Relaxed structures from a DFT study of these cases:
- an N dangling bond (backed by three Ga) with added F near the interface of Al2O3 on GaN(0001)
- an N dangling bond (backed by three Ga) near the interface of Al2O3 on GaN(0001)

They can include metastable forms and reference structures, such as a clean host or a free molecule. Learned potentials proposed many of the starting structures, and made any amorphous part.

A periodic cell (Al52FGa75H4N75O79, net moment 1 μB), relaxed in r2SCAN:
286
Lattice="11.4785 0 0 -0.4415 11.47 0 -0.3313 -0.3754 23.6772" pbc="T T T"
N 8.739 2.462 0.101
N 2.522 4.007 0.074
N 10.965 4.766 0.06
N 6.952 8.555 0.138
N 6.538 0.175 0.228
N 0.336 1.692 0.184
N 4.747 6.264 0.157
N 1.712 7.042 0.177
N 3.901 9.367 0.182
N 10.047 7.832 0.288
N 9.153 10.899 0.269
Ga 5.156 1.488 0.67
Ga 2.157 2.2 0.701
Ga 7.34 3.73 0.66
Ga 4.306 4.47 0.749
Ga 9.545 5.935 0.673
Ga 0.415 8.384 0.685
Ga 2.55 10.642 0.732
Ga 8.297 0.741 0.847
Ga 10.477 3.012 0.765
Ga 1.214 5.246 0.787
Ga 6.548 6.746 0.757
Ga 3.483 7.57 0.817
Ga 8.66 9.108 0.842
Ga 5.661 9.832 0.825
Ga 10.968 11.345 0.783
N 9.54 5.932 2.58
N 0.435 8.403 2.586
N 5.185 1.443 2.66
N 2.11 2.209 2.671
N 10.501 2.98 2.718
N 7.381 3.717 2.662
N 4.301 4.494 2.71
N 1.214 5.275 2.728
N 6.522 6.787 2.718
N 2.553 10.638 2.698
N 10.953 11.384 2.727
N 8.292 0.684 2.774
N 3.431 7.564 2.752
N 8.739 9.077 2.797
N 5.659 9.852 2.76
Ga 10.114 7.75 2.889
Ga 3.432 0.946 3.341
Ga 5.632 3.216 3.331
Ga 7.828 5.492 3.332
Ga 6.508 0.187 3.366
Ga 0.349 1.708 3.358
Ga 8.728 2.487 3.365
Ga 2.534 3.991 3.353
Ga 10.917 4.783 3.398
Ga 4.753 6.278 3.358
Ga 1.637 7.068 3.403
Ga 6.96 8.557 3.404
Ga 3.869 9.357 3.366
Ga 0.801 10.12 3.369
Ga 9.191 10.883 3.398
F 11.013 6.885 4.284
N 6.513 0.186 5.317
N 3.42 0.935 5.302
N 0.349 1.668 5.319
N 8.735 2.473 5.325
N 5.644 3.228 5.293
N 2.539 3.984 5.316
N 7.874 5.525 5.296
N 4.784 6.288 5.313
N 6.945 8.599 5.346
N 3.864 9.361 5.321
N 0.775 10.079 5.326
N 9.172 10.903 5.345
N 10.933 4.687 5.38
N 1.724 7.054 5.379
Ga 5.181 1.452 5.949
Ga 7.409 3.745 5.949
Ga 4.314 4.502 5.926
N 9.994 7.872 5.91
Ga 8.275 0.702 5.966
Ga 2.1 2.201 5.973
Ga 10.51 2.927 6
Ga 1.222 5.263 5.991
Ga 9.617 5.972 6.043
Ga 6.551 6.793 5.955
Ga 3.468 7.566 5.971
Ga 8.651 9.184 6.037
Ga 5.614 9.881 5.963
Ga 2.537 10.626 5.969
Ga 10.952 11.365 5.996
Ga 0.398 8.317 6.067
N 8.29 0.672 7.921
N 5.175 1.448 7.896
N 2.097 2.196 7.937
N 7.413 3.738 7.903
N 4.316 4.509 7.872
N 6.554 6.809 7.902
N 3.446 7.572 7.921
N 5.629 9.882 7.913
N 2.532 10.628 7.923
N -0.072 -0.109 7.956
N 10.52 2.93 7.963
N 1.22 5.255 7.973
N 9.605 5.98 7.994
N 0.386 8.313 8.019
N 8.739 9.115 7.991
Ga 5.635 3.23 8.506
Ga 2.574 3.974 8.545
Ga 4.78 6.294 8.498
Ga 6.958 8.611 8.547
Ga 6.51 0.203 8.563
Ga 3.424 0.929 8.583
Ga 0.354 1.656 8.638
Ga 8.734 2.451 8.555
Ga 10.918 4.723 8.611
Ga 7.837 5.516 8.591
Ga 1.702 7.042 8.607
Ga 10.071 7.781 8.589
Ga 3.861 9.365 8.551
Ga 0.8 10.088 8.646
Ga 9.196 10.899 8.61
N 5.633 3.251 10.434
N 4.786 6.318 10.42
N 6.485 0.25 10.511
N 3.4 0.922 10.541
N 8.738 2.45 10.494
N 2.605 3.969 10.509
N 7.809 5.528 10.547
N 6.982 8.661 10.473
N 3.852 9.376 10.491
N 0.349 1.63 10.635
N 10.884 4.733 10.583
N 1.707 7.021 10.588
N 10.07 7.752 10.552
N 0.804 10.024 10.604
N 9.217 10.893 10.552
Ga 1.233 5.208 11.02
Ga 7.39 3.714 11.063
Ga 4.379 4.554 11.073
Ga 6.509 6.862 11.095
Ga 3.496 7.586 11.098
Ga 8.774 9.108 11.1
Ga 5.63 9.925 11.073
Ga 8.273 0.67 11.196
Ga 5.143 1.522 11.175
Ga 2.126 2.209 11.207
Ga 10.477 2.919 11.154
Ga 2.541 10.613 11.22
Ga 9.539 6.017 11.282
Ga 0.342 8.234 11.259
Ga -0.509 11.273 11.318
H 8.291 0.614 12.728
O 4.777 1.952 12.949
O 7.316 3.365 12.886
O 4.782 4.787 12.914
O 1.115 5.024 12.85
O 6.587 7.382 12.855
O 3.891 7.512 12.898
O 9.075 8.969 12.932
O 5.34 10 12.887
O 1.834 2.448 13.046
O 10.397 2.996 13.093
O 9.036 6.133 13.142
O -0.25 10.716 13.11
O 2.56 10.84 13.101
O 0.225 7.857 13.172
Al 5.604 3.317 13.747
Al 8.147 7.676 13.673
Al 0.513 3.587 13.794
Al 5.3 8.385 13.816
Al 8.73 2.903 13.892
Al 4.033 6.067 13.923
Al 0.84 6.381 13.94
Al 4.169 10.895 13.945
Al 10.572 9.207 14.076
Al 1.136 11.147 14.313
Al 2.853 2.406 14.518
O 8.652 1.334 14.758
O -0.291 5.238 14.828
O 2.43 6.208 14.76
Al 9.34 5.736 14.915
O 6.966 8.626 14.864
O 5.534 0.478 15.011
O 4.116 3.617 14.989
O 4.251 9.423 14.979
O 5.082 6.857 15.074
O 9.647 7.627 15.108
O 0.419 0.791 15.179
O 3.044 0.753 15.223
O 6.644 2.984 15.234
O 8.974 4.019 15.19
O 0.715 9.632 15.235
O 9.443 10.249 15.228
Al 10.146 0.506 15.371
O 1.366 3.153 15.359
Al 7.021 1.181 15.594
O 7.532 5.948 15.659
Al 7.958 9.646 15.951
Al 6.502 7.322 16.132
Al 7.456 4.228 16.293
Al 4.497 0.85 16.498
Al 2.424 6.505 16.504
Al 0.626 1.985 16.629
Al -0.154 5.077 16.627
O 7.249 11.099 16.563
Al 4.341 3.976 16.719
Al 4.072 9.168 16.668
O 10.326 1.452 16.84
O 0.746 6.514 16.894
O 2.589 8.226 16.854
Al 0.976 9.105 16.889
O 9.734 5.829 16.967
Al 9.62 7.615 17.019
O 7.971 8.278 17.092
O 6.143 1.449 17.209
O 3.81 2.38 17.268
O 5.916 4.537 17.368
O 3.226 5.226 17.408
O 5.331 8.066 17.352
O 10.767 8.907 17.433
O -0.011 3.568 17.504
O 3.978 10.764 17.458
O 8.499 3.827 17.776
Al 9.554 2.467 18.024
Al 7.14 0.377 18.081
O 1.504 1.41 18.116
O 1.555 9.87 18.466
Al 9.058 5.366 18.696
O 8.488 1.198 18.758
Al 3.301 2.331 18.957
O 9.697 7.228 19.005
Al 5.066 7.685 19.062
Al 10.262 9.313 19.11
Al 1.529 -0.007 19.197
Al 5.879 4.647 19.198
O 2.137 3.689 19.326
O 8.674 10.132 19.349
O 5.903 10.804 19.253
O -0.635 11.028 19.301
Al 0.318 3.466 19.37
Al 2.918 5.331 19.363
O 4.635 6.022 19.415
O 3.745 8.825 19.416
Al 4.089 10.666 19.356
O 10.561 2.204 19.495
O 10.701 4.958 19.469
O 1.667 6.654 19.452
O 3.399 0.617 19.588
Al 1.944 8.459 19.636
Al 9.859 0.511 19.672
O 4.804 3.27 19.655
O 7.525 5.223 19.693
Al -0.197 6.678 19.813
O 6.494 8.099 19.933
Al 7.107 9.693 19.859
O 0.112 8.52 20.07
O 1.579 -0.252 21.112
O 6.724 2.088 21.337
O 0.546 3.61 21.287
O 3.028 5.144 21.295
O 3.975 10.632 21.321
O 9.319 0.638 21.404
O 3.402 2.295 21.541
Al 5.23 2.941 21.541
O 5.783 4.773 21.493
O 2.038 8.67 21.453
O 8.951 3.859 21.552
Al 7.583 5.13 21.621
O 10.782 6.331 21.551
O 7.233 9.763 21.631
Al 3.164 0.47 21.668
O 8.015 6.924 21.716
O 4.82 7.646 21.734
O 10.013 9.268 21.723
Al 0.474 9.62 21.722
Al 8.341 2.139 21.889
Al 2.232 3.645 21.866
Al 10.609 4.513 21.855
Al 6.622 8.071 21.875
Al 4.466 5.899 21.972
Al 3.66 9.013 22.005
Al 9.62 7.533 22.127
Al 8.757 10.487 22.126
H -0.013 1.303 22.84
H 1.428 6.646 22.835
H 6.24 -0.229 22.884
N 3.093 0.522 23.642
N 5.249 2.866 23.639
N 7.486 5.106 23.648
N 0.474 9.76 23.648

A periodic cell (Al52FGa75H4N75O79, charge -1), relaxed in r2SCAN:
286
Lattice="11.4785 0 0 -0.4415 11.47 0 -0.3313 -0.3754 23.6772" pbc="T T T"
N 7.848 5.495 0.004
N 0.8 10.113 0.007
N 8.747 2.459 0.106
N 2.543 3.993 0.05
N 10.958 4.786 0.104
N 6.967 8.555 0.147
N 6.547 0.173 0.234
N 0.341 1.695 0.188
N 4.748 6.265 0.163
N 1.69 7.066 0.218
N 3.91 9.366 0.188
N 10.048 7.839 0.265
N 9.161 10.89 0.282
Ga 5.167 1.485 0.676
Ga 2.164 2.195 0.702
Ga 7.359 3.739 0.673
Ga 2.549 10.631 0.744
Ga 10.482 3.019 0.777
Ga 4.317 4.467 0.75
Ga 1.241 5.237 0.774
Ga 9.565 6.004 0.778
Ga 6.556 6.751 0.773
Ga 3.477 7.571 0.824
Ga 0.351 8.374 0.804
Ga 5.674 9.827 0.835
Ga 10.972 11.345 0.801
Ga 8.309 0.735 0.858
Ga 8.694 9.08 0.891
N 5.192 1.443 2.663
N 2.123 2.187 2.67
N 10.504 2.974 2.721
N 7.392 3.717 2.669
N 4.33 4.486 2.709
N 1.29 5.212 2.674
N 9.538 5.997 2.683
N 6.517 6.795 2.729
N 0.377 8.411 2.699
N 2.559 10.634 2.705
N 10.952 11.395 2.74
N 8.292 0.696 2.781
N 3.442 7.566 2.755
N 8.721 9.099 2.808
N 5.652 9.858 2.767
Ga 3.442 0.936 3.346
Ga 5.649 3.213 3.337
Ga 2.566 3.967 3.344
Ga 7.827 5.497 3.346
Ga 6.514 0.187 3.37
Ga 0.355 1.709 3.365
Ga 8.736 2.49 3.376
Ga 10.95 4.774 3.391
Ga 4.758 6.278 3.364
Ga 1.655 7.041 3.402
Ga 10.075 7.794 3.399
Ga 6.963 8.57 3.413
Ga 3.87 9.354 3.377
Ga 0.803 10.132 3.387
Ga 9.184 10.884 3.406
F -0.095 6.532 4.156
N 6.515 0.189 5.322
N 3.426 0.937 5.308
N 0.352 1.67 5.327
N 8.729 2.462 5.335
N 5.648 3.227 5.3
N 2.547 3.981 5.314
N 7.859 5.517 5.309
N 4.787 6.29 5.32
N 3.878 9.371 5.331
N 0.788 10.099 5.341
N 10.924 4.645 5.416
N 1.771 7.068 5.415
N 9.989 7.882 5.415
N 6.95 8.6 5.359
N 9.175 10.9 5.357
Ga 4.316 4.505 5.924
Ga 8.28 0.689 5.969
Ga 5.185 1.453 5.951
Ga 2.102 2.204 5.971
Ga 10.5 2.912 6.017
Ga 7.415 3.744 5.954
Ga 1.22 5.267 5.978
Ga 9.633 6.027 5.959
Ga 6.552 6.796 5.952
Ga 3.487 7.581 5.989
Ga 0.345 8.303 5.979
Ga 8.712 9.128 6.015
Ga 5.631 9.882 5.966
Ga 2.542 10.625 5.973
Ga 10.952 11.368 5.993
N 8.288 0.672 7.928
N 5.175 1.453 7.903
N 2.096 2.199 7.94
N 7.417 3.74 7.912
N 4.317 4.513 7.876
N 9.611 6.02 7.928
N 6.55 6.815 7.905
N 3.453 7.581 7.941
N 5.632 9.888 7.919
N 2.533 10.629 7.93
N -0.075 -0.103 7.958
N 10.514 2.927 7.982
N 1.222 5.257 7.972
N 0.351 8.311 7.952
N 8.75 9.108 7.967
Ga 5.636 3.236 8.506
Ga 2.573 3.978 8.54
Ga 4.782 6.297 8.501
Ga 6.971 8.619 8.532
Ga 6.51 0.206 8.563
Ga 3.422 0.932 8.582
Ga 0.354 1.658 8.639
Ga 8.731 2.449 8.559
Ga 10.908 4.741 8.57
Ga 7.851 5.53 8.56
Ga 1.686 7.055 8.566
Ga 10.065 7.792 8.578
Ga 3.867 9.372 8.555
Ga 0.791 10.077 8.613
Ga 9.192 10.889 8.595
N 5.631 3.255 10.439
N 4.785 6.318 10.426
N 6.484 0.253 10.515
N 3.4 0.926 10.543
N 8.735 2.451 10.501
N 2.603 3.974 10.509
N 7.816 5.534 10.529
N 10.07 7.755 10.544
N 6.984 8.666 10.466
N 3.854 9.381 10.497
N 9.216 10.894 10.544
N 0.348 1.632 10.639
N 10.876 4.742 10.559
N 1.7 7.029 10.565
N 0.802 10.021 10.585
Ga 1.225 5.216 10.997
Ga 10.476 2.928 11.14
Ga 7.39 3.723 11.057
Ga 4.375 4.557 11.073
Ga 6.513 6.867 11.079
Ga 3.49 7.588 11.086
Ga 8.774 9.11 11.091
Ga 5.632 9.926 11.07
Ga 8.275 0.669 11.193
Ga 5.144 1.524 11.174
Ga 2.125 2.214 11.203
Ga 0.341 8.236 11.248
Ga 2.537 10.615 11.211
Ga 9.539 6.02 11.271
Ga -0.509 11.271 11.303
H 8.292 0.609 12.726
O 1.105 5.028 12.835
O 6.582 7.379 12.846
O 7.313 3.376 12.884
O 4.768 4.781 12.922
O 3.881 7.513 12.893
O 9.073 8.966 12.926
O 5.342 10.001 12.888
O 4.785 1.943 12.954
O 1.839 2.453 13.044
O 10.398 3.002 13.086
O 9.036 6.134 13.138
O -0.248 10.707 13.099
O 2.559 10.842 13.099
O 0.225 7.857 13.166
Al 5.603 3.315 13.748
Al 8.142 7.673 13.663
Al 0.515 3.588 13.787
Al 5.296 8.384 13.809
Al 8.73 2.906 13.884
Al 4.026 6.072 13.918
Al 0.837 6.379 13.932
Al 4.169 10.896 13.942
Al 10.57 9.202 14.068
Al 1.132 11.144 14.305
Al 2.851 2.404 14.521
O 8.65 1.336 14.753
O -0.288 5.238 14.828
O 2.424 6.202 14.761
Al 9.341 5.739 14.914
O 6.965 8.624 14.857
O 5.531 0.474 15.016
O 4.12 3.601 15.001
O 4.249 9.421 14.976
O 5.079 6.858 15.067
O 9.65 7.629 15.105
O 0.414 0.792 15.163
O 3.041 0.753 15.227
O 6.646 2.981 15.234
O 8.975 4.02 15.184
O 0.715 9.634 15.236
O 9.442 10.248 15.218
Al 10.142 0.504 15.362
O 1.363 3.15 15.356
Al 7.02 1.179 15.593
O 7.527 5.944 15.652
Al 7.96 9.642 15.945
Al 6.501 7.32 16.127
Al 7.46 4.224 16.291
Al 4.495 0.846 16.505
Al 2.418 6.495 16.508
Al 0.626 1.973 16.626
Al -0.161 5.066 16.631
O 7.252 11.096 16.558
Al 4.346 3.966 16.729
Al 4.069 9.16 16.665
O 10.323 1.439 16.836
O 2.583 8.22 16.845
O 0.744 6.496 16.909
Al 0.977 9.112 16.892
O 9.728 5.829 16.955
Al 9.623 7.615 17.022
O 7.971 8.272 17.083
O 6.147 1.443 17.211
O 3.815 2.373 17.29
O 5.33 8.06 17.348
O 5.924 4.53 17.372
O 3.23 5.219 17.409
O 10.768 8.91 17.435
O -0.013 3.55 17.498
O 3.979 10.756 17.457
O 8.506 3.821 17.77
Al 9.565 2.462 18.022
Al 7.148 0.371 18.08
O 1.495 1.385 18.101
O 1.558 9.864 18.47
Al 9.063 5.364 18.693
O 8.495 1.195 18.756
Al 3.331 2.331 18.991
O 9.698 7.229 18.996
Al 5.073 7.683 19.064
Al 10.265 9.306 19.122
Al 1.531 -0.013 19.2
Al 5.897 4.648 19.206
O 2.142 3.678 19.335
O 8.673 10.128 19.334
O 5.906 10.801 19.252
O -0.632 11.021 19.314
Al 0.316 3.471 19.377
O 10.717 4.966 19.423
Al 2.93 5.326 19.369
O 4.648 6.017 19.408
O 3.746 8.818 19.41
Al 4.091 10.657 19.358
O 10.567 2.2 19.498
O 1.681 6.647 19.455
O 3.4 0.606 19.583
Al 1.946 8.452 19.646
Al 9.861 0.505 19.677
O 4.823 3.273 19.665
O 7.54 5.217 19.697
Al -0.191 6.669 19.806
O 6.499 8.101 19.933
Al 7.112 9.693 19.866
O 0.119 8.503 20.068
O 1.586 -0.266 21.123
O 6.739 2.087 21.334
O 0.541 3.631 21.292
O 3.05 5.136 21.288
O 3.979 10.623 21.318
O 9.322 0.63 21.407
O 3.41 2.284 21.52
O 5.802 4.777 21.506
O 10.779 6.317 21.537
O 2.043 8.664 21.461
Al 5.249 2.941 21.562
O 8.965 3.858 21.562
O 7.243 9.763 21.633
Al 3.169 0.459 21.68
Al 7.602 5.135 21.651
O 8.02 6.927 21.71
O 4.828 7.645 21.733
O 10.023 9.271 21.711
Al 0.478 9.609 21.757
Al 8.352 2.137 21.9
Al 2.24 3.64 21.854
Al 10.61 4.518 21.913
Al 6.632 8.072 21.893
Al 4.477 5.898 21.985
Al 3.666 9.007 22.018
Al 9.629 7.53 22.126
Al 8.766 10.482 22.147
H -0.013 1.3 22.844
H 6.253 -0.233 22.89
H 1.372 6.721 22.876
N 3.101 0.514 23.643
N 5.265 2.864 23.637

A periodic cell (Al52FGa75H4N75O79, net moment 1 μB), relaxed in r2SCAN:
286
Lattice="11.4785 0 0 -0.4415 11.47 0 -0.3313 -0.3754 23.6772" pbc="T T T"
N 7.858 5.492 0.019
N 0.788 10.093 0.012
N 8.729 2.452 0.093
N 2.525 3.994 0.055
N 10.94 4.777 0.091
N 6.956 8.556 0.133
N 6.53 0.168 0.222
N 0.328 1.683 0.166
N 4.746 6.262 0.156
N 1.677 7.056 0.23
N 3.898 9.358 0.181
N 10.031 7.831 0.265
N 9.149 10.887 0.27
Ga 5.153 1.482 0.663
Ga 2.151 2.183 0.679
Ga 10.465 3.002 0.746
Ga 7.348 3.735 0.661
Ga 4.307 4.464 0.737
Ga 6.56 6.75 0.749
Ga 2.538 10.623 0.731
Ga 8.292 0.729 0.837
Ga 1.213 5.224 0.758
Ga 9.574 6 0.78
Ga 3.476 7.565 0.801
Ga 0.327 8.362 0.788
Ga 5.663 9.824 0.818
Ga 10.959 11.336 0.782
Ga 8.677 9.083 0.869
N 2.104 2.18 2.643
N 5.176 1.442 2.653
N 10.489 2.958 2.696
N 7.388 3.726 2.661
N 4.302 4.491 2.699
N 1.214 5.232 2.688
N 9.616 6.013 2.73
N 6.548 6.792 2.7
N 0.33 8.345 2.715
N 2.535 10.611 2.699
N 10.947 11.37 2.724
N 8.278 0.686 2.763
N 3.428 7.548 2.751
N 8.716 9.093 2.791
N 5.637 9.849 2.757
Ga 3.425 0.928 3.332
Ga 0.345 1.692 3.343
Ga 5.631 3.217 3.33
Ga 2.539 3.955 3.331
Ga 7.847 5.494 3.342
Ga 4.788 6.271 3.332
Ga 1.64 7.029 3.282
Ga 6.498 0.186 3.354
Ga 8.716 2.479 3.357
Ga 10.932 4.732 3.362
Ga 10.049 7.802 3.37
Ga 6.955 8.569 3.395
Ga 3.859 9.345 3.356
Ga 0.787 10.108 3.386
Ga 9.173 10.884 3.386
N 1.19 6.963 5.135
N 6.508 0.195 5.305
N 3.424 0.907 5.293
N 0.331 1.679 5.303
N 8.712 2.452 5.313
N 5.626 3.234 5.289
N 2.515 3.912 5.267
N 10.876 4.679 5.311
N 7.888 5.493 5.293
N 4.919 6.299 5.259
N 10.012 7.811 5.326
N 6.967 8.606 5.342
N 3.867 9.36 5.316
N 0.777 10.116 5.336
N 9.179 10.885 5.336
Ga 5.174 1.462 5.945
Ga 7.393 3.732 5.945
Ga 4.28 4.536 5.914
Ga 6.634 6.787 5.944
Ga 11.381 -0.079 5.988
Ga 8.279 0.68 5.957
Ga 2.097 2.17 5.954
Ga 10.473 2.923 5.976
Ga 1.141 5.158 5.976
Ga 9.626 6.005 5.959
Ga 0.267 8.378 6.003
Ga 8.731 9.11 5.976
Ga 5.659 9.907 5.964
Ga 2.535 10.621 5.989
Ga 3.8 7.637 6.092
F 2.794 6.1 6.402
N -0.067 -0.097 7.945
N 8.3 0.671 7.91
N 5.177 1.459 7.894
N 2.093 2.205 7.922
N 10.507 2.939 7.939
N 7.416 3.743 7.898
N 4.323 4.519 7.876
N 9.609 6.021 7.911
N 6.564 6.822 7.893
N 0.366 8.316 7.936
N 8.778 9.094 7.925
N 5.656 9.909 7.909
N 2.541 10.647 7.933
N 1.151 5.233 7.993
N 3.521 7.682 8.011
Ga 8.732 2.451 8.543
Ga 5.633 3.244 8.504
Ga 2.561 3.99 8.531
Ga 4.799 6.3 8.525
Ga 1.714 7.046 8.54
Ga 6.989 8.626 8.523
Ga 6.524 0.225 8.562
Ga 3.421 0.955 8.584
Ga 0.35 1.673 8.626
Ga 10.878 4.734 8.604
Ga 7.851 5.528 8.561
Ga 10.077 7.781 8.585
Ga 3.897 9.445 8.611
Ga 0.802 10.089 8.62
Ga 9.201 10.884 8.579
N 5.636 3.261 10.433
N 4.796 6.324 10.436
N 6.496 0.262 10.508
N 3.401 0.941 10.54
N 8.74 2.457 10.481
N 2.603 3.983 10.5
N 7.821 5.538 10.522
N 1.712 7.038 10.542
N 10.079 7.755 10.538
N 6.997 8.674 10.454
N 3.869 9.412 10.534
N 9.224 10.893 10.525
N 0.348 1.642 10.625
N 10.867 4.744 10.575
N 0.811 10.027 10.581
Ga 1.225 5.226 10.989
Ga 10.475 2.928 11.149
Ga 7.394 3.725 11.053
Ga 4.377 4.559 11.074
Ga 6.524 6.875 11.082
Ga 3.499 7.603 11.084
Ga 8.786 9.115 11.09
Ga 5.656 9.939 11.086
Ga 8.289 0.677 11.182
Ga 5.15 1.531 11.17
Ga 2.124 2.228 11.202
Ga 0.353 8.24 11.243
Ga 2.539 10.635 11.227
Ga 9.539 6.024 11.282
Ga -0.505 11.279 11.298
H 8.329 0.616 12.714
O 1.105 5.039 12.826
O 6.593 7.395 12.842
O 4.797 1.941 12.946
O 7.318 3.377 12.877
O 4.771 4.784 12.919
O 3.889 7.521 12.889
O 9.083 8.973 12.92
O 5.368 10.012 12.899
O 1.836 2.464 13.044
O 10.395 3.003 13.086
O 9.034 6.14 13.136
O -0.242 10.722 13.094
O 2.564 10.854 13.106
O 0.232 7.865 13.156
Al 5.602 3.316 13.745
Al 8.151 7.685 13.668
Al 0.509 3.602 13.785
Al 5.304 8.389 13.811
Al 8.727 2.907 13.886
Al 4.03 6.078 13.914
Al 0.841 6.387 13.928
Al 4.179 10.899 13.939
Al 10.577 9.216 14.065
Al 1.135 11.157 14.311
Al 2.837 2.414 14.529
O 8.646 1.337 14.752
O -0.289 5.243 14.818
O 2.428 6.206 14.755
Al 9.34 5.741 14.911
O 6.97 8.628 14.858
O 5.524 0.482 15.017
O 4.116 3.603 14.996
O 4.251 9.425 14.972
O 5.085 6.863 15.062
O 9.647 7.63 15.1
O 0.411 0.798 15.17
O 3.028 0.764 15.234
O 6.647 2.986 15.227
O 8.976 4.022 15.184
O 0.712 9.639 15.23
O 9.441 10.253 15.217
Al 10.139 0.51 15.365
O 1.352 3.162 15.358
Al 7.016 1.183 15.593
O 7.53 5.948 15.655
Al 7.96 9.649 15.947
Al 6.502 7.324 16.126
Al 7.458 4.228 16.287
Al 4.488 0.852 16.501
Al 2.42 6.5 16.502
Al 0.62 1.982 16.63
Al -0.156 5.068 16.621
O 7.247 11.101 16.559
Al 4.34 3.97 16.723
Al 4.068 9.165 16.66
O 10.319 1.447 16.84
O 2.584 8.224 16.842
O 0.745 6.502 16.896
Al 0.975 9.109 16.886
O 9.732 5.829 16.957
Al 9.62 7.614 17.015
O 7.971 8.278 17.086
O 6.139 1.451 17.209
O 3.807 2.379 17.283
O 5.327 8.062 17.346
O 5.917 4.533 17.364
O 3.225 5.222 17.41
O 10.767 8.906 17.431
O -0.014 3.561 17.504
O 3.971 10.76 17.456
O 8.498 3.825 17.77
Al 9.55 2.463 18.025
Al 7.136 0.376 18.078
O 1.498 1.399 18.114
O 1.553 9.863 18.468
Al 9.056 5.365 18.691
O 8.484 1.195 18.759
Al 3.301 2.327 18.973
O 9.694 7.227 19
Al 5.065 7.68 19.058
Al 10.261 9.306 19.112
Al 1.524 -0.015 19.199
Al 5.887 4.643 19.192
O 5.898 10.799 19.247
O 2.131 3.682 19.344
O 8.672 10.127 19.34
O -0.638 11.022 19.304
Al 0.306 3.468 19.376
Al 2.921 5.326 19.365
O 4.641 6.015 19.417
O 3.74 8.816 19.416
Al 4.084 10.656 19.353
O 10.557 2.199 19.497
O 10.699 4.959 19.451
O 1.668 6.646 19.452
O 3.391 0.606 19.592
Al 1.938 8.451 19.641
Al 9.855 0.504 19.671
O 4.805 3.275 19.663
O 7.528 5.215 19.696
Al -0.198 6.669 19.808
O 6.492 8.097 19.928
Al 7.105 9.69 19.854
O 0.111 8.508 20.07
O 1.575 -0.276 21.126
O 6.72 2.075 21.329
O 0.53 3.619 21.298
O 3.037 5.138 21.293
O 3.973 10.621 21.318
O 9.316 0.629 21.402
O 3.399 2.283 21.533
Al 5.234 2.937 21.545
O 5.798 4.77 21.521
O 10.778 6.321 21.547
O 2.034 8.653 21.462
O 8.948 3.852 21.558
Al 7.594 5.13 21.638
O 7.232 9.761 21.624
Al 3.161 0.456 21.665
O 8.009 6.92 21.711
O 4.821 7.642 21.732
O 10.014 9.264 21.72
Al 0.468 9.596 21.746
Al 2.23 3.639 21.847
Al 8.335 2.129 21.883
Al 10.595 4.516 21.886
Al 6.623 8.071 21.875
Al 4.471 5.895 21.971
Al 3.658 9.003 22.003
Al 9.616 7.526 22.119
Al 8.755 10.478 22.13
H -0.027 1.284 22.822
H 6.232 -0.238 22.878
H 1.355 6.712 22.887
N 3.089 0.504 23.636
N 5.254 2.862 23.635
